Relaxed structures from a DFT study of Hf(HI)NI2 adsorbed on Hf/N-terminated HfN(100)

They can include metastable forms and reference structures, such as a clean host or a free molecule. Learned potentials proposed many of the starting structures, and made any amorphous part.

A slab (HHf41I3N41), relaxed in rev-vdW-DF2 with the first 40 atoms held:
86
Lattice="10.1277 0 0 0 10.1277 0 0 0 27.5" pbc="T T F"
N 0.01 0 6
Hf 5.074 0 6
N 3.048 1.013 6
Hf 8.112 1.013 6
Hf 1.023 2.026 6
N 6.087 2.026 6
Hf 4.061 3.038 6
N 9.125 3.038 6
N 2.035 4.051 6
Hf 7.099 4.051 6
Hf 0.01 5.064 6
N 5.074 5.064 6
Hf 3.048 6.077 6
N 8.112 6.077 6
N 1.023 7.089 6
Hf 6.087 7.089 6
N 4.061 8.102 6
Hf 9.125 8.102 6
Hf 2.035 9.115 6
N 7.099 9.115 6
Hf 0.01 0 8.265
N 5.074 0 8.265
Hf 3.048 1.013 8.265
N 8.112 1.013 8.265
N 1.023 2.026 8.265
Hf 6.087 2.026 8.265
N 4.061 3.038 8.265
Hf 9.125 3.038 8.265
Hf 2.035 4.051 8.265
N 7.099 4.051 8.265
N 0.01 5.064 8.265
Hf 5.074 5.064 8.265
N 3.048 6.077 8.265
Hf 8.112 6.077 8.265
Hf 1.023 7.089 8.265
N 6.087 7.089 8.265
Hf 4.061 8.102 8.265
N 9.125 8.102 8.265
N 2.035 9.115 8.265
Hf 7.099 9.115 8.265
Hf 5.055 0.039 10.525
Hf 8.099 1.023 10.516
Hf 1.066 2.03 10.524
Hf 7.075 4.037 10.519
Hf 0.026 5.055 10.514
Hf 3.049 6.054 10.521
Hf 6.079 7.088 10.519
Hf 9.126 8.103 10.513
Hf 2.054 9.139 10.509
N 0.012 0.006 10.566
N 3.048 1.008 10.581
N 6.083 2.028 10.56
N 9.134 3.039 10.566
N 2.038 4.047 10.558
N 5.068 5.056 10.585
N 8.114 6.069 10.555
N 1.027 7.099 10.561
N 4.061 8.107 10.566
N 7.091 9.121 10.562
Hf 4.052 3.024 10.661
Hf 9.122 3.045 12.704
Hf 8.122 6.088 12.7
Hf 1.018 7.094 12.702
Hf 4.066 8.096 12.707
Hf 7.104 9.102 12.705
Hf 10.119 10.12 12.701
N 8.147 0.998 12.774
N 0.995 2.019 12.775
Hf 6.154 2.021 12.803
Hf 1.993 4.101 12.8
N 7.116 4.075 12.797
Hf 5.11 5.133 12.763
N 10.102 5.08 12.773
N 3.048 6.104 12.802
N 2.025 9.095 12.802
N 5.088 10.107 12.775
N 4.066 3.043 12.942
N 6.091 7.107 12.859
N 9.131 8.104 12.85
Hf 3.022 0.96 13.047
N 3.155 1.238 15.031
Hf 3.988 2.908 15.14
I 6.662 1.962 15.747
I 1.572 4.459 15.742
I 4.129 3.783 18.165
H 5.552 3.196 18.747

A slab (HHf41I3N41), relaxed in rev-vdW-DF2 with the first 40 atoms held:
86
Lattice="10.1277 0 0 0 10.1277 0 0 0 27.5" pbc="T T F"
N 0.01 0 6
Hf 5.074 0 6
N 3.048 1.013 6
Hf 8.112 1.013 6
Hf 1.023 2.026 6
N 6.087 2.026 6
Hf 4.061 3.038 6
N 9.125 3.038 6
N 2.035 4.051 6
Hf 7.099 4.051 6
Hf 0.01 5.064 6
N 5.074 5.064 6
Hf 3.048 6.077 6
N 8.112 6.077 6
N 1.023 7.089 6
Hf 6.087 7.089 6
N 4.061 8.102 6
Hf 9.125 8.102 6
Hf 2.035 9.115 6
N 7.099 9.115 6
Hf 0.01 0 8.265
N 5.074 0 8.265
Hf 3.048 1.013 8.265
N 8.112 1.013 8.265
N 1.023 2.026 8.265
Hf 6.087 2.026 8.265
N 4.061 3.038 8.265
Hf 9.125 3.038 8.265
Hf 2.035 4.051 8.265
N 7.099 4.051 8.265
N 0.01 5.064 8.265
Hf 5.074 5.064 8.265
N 3.048 6.077 8.265
Hf 8.112 6.077 8.265
Hf 1.023 7.089 8.265
N 6.087 7.089 8.265
Hf 4.061 8.102 8.265
N 9.125 8.102 8.265
N 2.035 9.115 8.265
Hf 7.099 9.115 8.265
Hf 5.104 0.024 10.515
Hf 0.992 2.017 10.53
Hf 4.08 3.025 10.511
Hf 7.099 4.007 10.53
Hf 10.126 5.048 10.515
Hf 3.052 6.076 10.509
Hf 6.097 7.095 10.521
Hf 9.116 8.132 10.525
Hf 2.02 9.131 10.521
N 0.001 0.006 10.563
N 3.049 1.015 10.564
N 6.086 2.023 10.594
N 9.121 3.038 10.552
N 2.039 4.048 10.566
N 5.078 5.059 10.57
N 8.113 6.071 10.569
N 1.019 7.085 10.558
N 4.06 8.112 10.555
N 7.103 9.124 10.554
Hf 8.112 1.026 10.655
Hf 3.03 1.007 12.703
Hf 2.045 4.062 12.704
Hf 5.07 5.09 12.71
Hf 8.118 6.076 12.706
Hf 1.027 7.09 12.706
Hf 4.049 8.099 12.693
N 1.045 2.034 12.806
N 4.037 3.053 12.811
Hf 9.171 3.105 12.8
N 7.083 4.069 12.781
N 0.031 5.109 12.776
N 3.045 6.078 12.843
N 6.081 7.068 12.824
N 9.127 8.083 12.8
N 2.076 9.102 12.801
Hf 7.068 9.05 12.753
Hf 0.076 10.078 12.809
N 5.048 10.117 12.752
N 8.124 1.019 12.908
Hf 6.002 2.046 13.046
Hf 8.078 1.164 15.048
N 6.251 1.721 15.031
I 9.345 3.607 15.772
I 0.33 9.633 15.813
I 6.264 9.101 15.851
H 6.839 7.521 16.098

A slab (HHf41I3N41), relaxed in rev-vdW-DF2 with the first 40 atoms held:
86
Lattice="10.1277 0 0 0 10.1277 0 0 0 27.5" pbc="T T F"
N 0.01 0 6
Hf 5.074 0 6
N 3.048 1.013 6
Hf 8.112 1.013 6
Hf 1.023 2.026 6
N 6.087 2.026 6
Hf 4.061 3.038 6
N 9.125 3.038 6
N 2.035 4.051 6
Hf 7.099 4.051 6
Hf 0.01 5.064 6
N 5.074 5.064 6
Hf 3.048 6.077 6
N 8.112 6.077 6
N 1.023 7.089 6
Hf 6.087 7.089 6
N 4.061 8.102 6
Hf 9.125 8.102 6
Hf 2.035 9.115 6
N 7.099 9.115 6
Hf 0.01 0 8.265
N 5.074 0 8.265
Hf 3.048 1.013 8.265
N 8.112 1.013 8.265
N 1.023 2.026 8.265
Hf 6.087 2.026 8.265
N 4.061 3.038 8.265
Hf 9.125 3.038 8.265
Hf 2.035 4.051 8.265
N 7.099 4.051 8.265
N 0.01 5.064 8.265
Hf 5.074 5.064 8.265
N 3.048 6.077 8.265
Hf 8.112 6.077 8.265
Hf 1.023 7.089 8.265
N 6.087 7.089 8.265
Hf 4.061 8.102 8.265
N 9.125 8.102 8.265
N 2.035 9.115 8.265
Hf 7.099 9.115 8.265
Hf 8.089 1.012 10.521
Hf 1.047 2.008 10.509
Hf 4.065 2.995 10.524
Hf 7.09 4.035 10.514
Hf 0.011 5.063 10.513
Hf 3.059 6.09 10.515
Hf 6.073 7.114 10.518
Hf 9.124 8.109 10.52
Hf 2.075 9.134 10.525
N 0.015 0 10.566
N 3.044 1.013 10.581
N 6.083 2.024 10.558
N 9.135 3.034 10.561
N 2.042 4.049 10.566
N 5.074 5.055 10.566
N 8.105 6.074 10.555
N 1.029 7.098 10.562
N 4.063 8.106 10.56
N 7.091 9.121 10.585
Hf 5.06 0.009 10.661
Hf 9.13 3.043 12.702
Hf 2.028 4.07 12.701
Hf 5.081 5.067 12.704
Hf 8.123 6.066 12.7
Hf 1.01 7.085 12.705
Hf 0.004 10.123 12.707
N 8.139 1.013 12.802
N 1.002 2.036 12.802
Hf 6.137 2.068 12.8
N 4.055 3.066 12.775
N 7.115 4.087 12.773
N 3.034 6.042 12.774
N 6.11 7.073 12.797
Hf 4.057 8.034 12.802
N 2.015 9.101 12.775
Hf 7.169 9.078 12.763
N 0.012 5.058 12.85
N 9.143 8.097 12.859
N 5.078 10.123 12.942
Hf 2.995 1.04 13.046
N 3.273 0.905 15.031
Hf 4.942 0.073 15.14
I 6.495 2.487 15.743
I 3.998 7.526 15.747
I 5.798 10.067 18.171
H 5.209 8.645 18.753

A slab (HHf41I3N41), relaxed in rev-vdW-DF2 with the first 40 atoms held:
86
Lattice="10.1277 0 0 0 10.1277 0 0 0 27.5" pbc="T T F"
N 0.01 0 6
Hf 5.074 0 6
N 3.048 1.013 6
Hf 8.112 1.013 6
Hf 1.023 2.026 6
N 6.087 2.026 6
Hf 4.061 3.038 6
N 9.125 3.038 6
N 2.035 4.051 6
Hf 7.099 4.051 6
Hf 0.01 5.064 6
N 5.074 5.064 6
Hf 3.048 6.077 6
N 8.112 6.077 6
N 1.023 7.089 6
Hf 6.087 7.089 6
N 4.061 8.102 6
Hf 9.125 8.102 6
Hf 2.035 9.115 6
N 7.099 9.115 6
Hf 0.01 0 8.265
N 5.074 0 8.265
Hf 3.048 1.013 8.265
N 8.112 1.013 8.265
N 1.023 2.026 8.265
Hf 6.087 2.026 8.265
N 4.061 3.038 8.265
Hf 9.125 3.038 8.265
Hf 2.035 4.051 8.265
N 7.099 4.051 8.265
N 0.01 5.064 8.265
Hf 5.074 5.064 8.265
N 3.048 6.077 8.265
Hf 8.112 6.077 8.265
Hf 1.023 7.089 8.265
N 6.087 7.089 8.265
Hf 4.061 8.102 8.265
N 9.125 8.102 8.265
N 2.035 9.115 8.265
Hf 7.099 9.115 8.265
Hf 5.057 0.039 10.525
Hf 8.098 1.024 10.519
Hf 1.063 2.032 10.525
Hf 7.076 4.037 10.517
Hf 0.026 5.053 10.517
Hf 3.047 6.053 10.519
Hf 6.08 7.089 10.519
Hf 9.127 8.102 10.512
Hf 2.052 9.138 10.509
N 0.011 0.006 10.565
N 3.047 1.008 10.579
N 6.082 2.028 10.56
N 9.133 3.038 10.566
N 2.037 4.046 10.559
N 5.068 5.057 10.579
N 8.114 6.069 10.555
N 1.027 7.099 10.561
N 4.061 8.106 10.564
N 7.093 9.121 10.562
Hf 4.052 3.024 10.664
Hf 9.12 3.044 12.706
Hf 8.124 6.086 12.7
Hf 1.02 7.094 12.704
Hf 4.066 8.096 12.704
Hf 7.103 9.101 12.704
Hf 10.118 10.121 12.702
N 8.142 0.998 12.787
N 0.992 2.022 12.778
Hf 6.158 2.023 12.803
Hf 1.988 4.106 12.803
N 7.113 4.078 12.787
Hf 5.108 5.13 12.752
N 10.105 5.077 12.788
N 3.052 6.104 12.791
N 9.13 8.103 12.847
N 2.024 9.092 12.799
N 5.092 10.107 12.776
N 6.092 7.105 12.856
Hf 3.018 0.953 13.015
N 4.065 3.046 12.957
N 3.141 1.193 15.012
Hf 3.975 2.869 15.137
I 6.684 2.164 15.777
I 1.769 4.592 15.775
I 3.277 1.465 17.962
H 3.573 2.06 19.479

A slab (HHf41I3N41), relaxed in rev-vdW-DF2 with the first 40 atoms held:
86
Lattice="10.1277 0 0 0 10.1277 0 0 0 27.5" pbc="T T F"
N 0.01 0 6
Hf 5.074 0 6
N 3.048 1.013 6
Hf 8.112 1.013 6
Hf 1.023 2.026 6
N 6.087 2.026 6
Hf 4.061 3.038 6
N 9.125 3.038 6
N 2.035 4.051 6
Hf 7.099 4.051 6
Hf 0.01 5.064 6
N 5.074 5.064 6
Hf 3.048 6.077 6
N 8.112 6.077 6
N 1.023 7.089 6
Hf 6.087 7.089 6
N 4.061 8.102 6
Hf 9.125 8.102 6
Hf 2.035 9.115 6
N 7.099 9.115 6
Hf 0.01 0 8.265
N 5.074 0 8.265
Hf 3.048 1.013 8.265
N 8.112 1.013 8.265
N 1.023 2.026 8.265
Hf 6.087 2.026 8.265
N 4.061 3.038 8.265
Hf 9.125 3.038 8.265
Hf 2.035 4.051 8.265
N 7.099 4.051 8.265
N 0.01 5.064 8.265
Hf 5.074 5.064 8.265
N 3.048 6.077 8.265
Hf 8.112 6.077 8.265
Hf 1.023 7.089 8.265
N 6.087 7.089 8.265
Hf 4.061 8.102 8.265
N 9.125 8.102 8.265
N 2.035 9.115 8.265
Hf 7.099 9.115 8.265
Hf 8.127 1.027 10.516
Hf 1.011 2.057 10.527
Hf 4.048 3.053 10.522
Hf 7.137 4.072 10.523
Hf 3.021 6.07 10.529
Hf 6.104 7.075 10.505
Hf 9.126 8.062 10.525
Hf 2.022 9.1 10.518
Hf 5.075 10.126 10.506
N 3.044 1.012 10.562
N 6.087 2.034 10.564
N 9.125 3.045 10.558
N 2.025 4.059 10.562
N 5.077 5.066 10.559
N 8.112 6.076 10.584
N 1.016 7.086 10.562
N 4.064 8.099 10.561
N 7.105 9.115 10.562
N 0.011 10.122 10.566
Hf 0.002 5.067 10.669
Hf 0.012 0.005 12.705
Hf 3.052 0.998 12.706
Hf 6.075 2.025 12.701
Hf 5.055 5.056 12.701
Hf 4.07 8.11 12.699
Hf 7.092 9.141 12.697
N 8.096 0.981 12.79
N 1.039 2.013 12.81
N 4.104 3.023 12.791
Hf 9.114 2.961 12.802
Hf 2.111 4.015 12.783
N 7.072 4.035 12.769
N 3.069 6.089 12.81
Hf 1.071 7.15 12.798
N 6.057 7.108 12.796
N 9.114 8.133 12.774
N 2.05 9.149 12.797
N 5.072 10.124 12.841
N 0.004 5.064 12.952
Hf 8.023 6.119 13.015
N 8.282 5.99 15.002
Hf 9.941 5.147 15.091
I 9.049 2.53 15.813
I 2.956 3.915 15.807
I 1.325 7.506 15.844
H 2.701 5.61 16.111
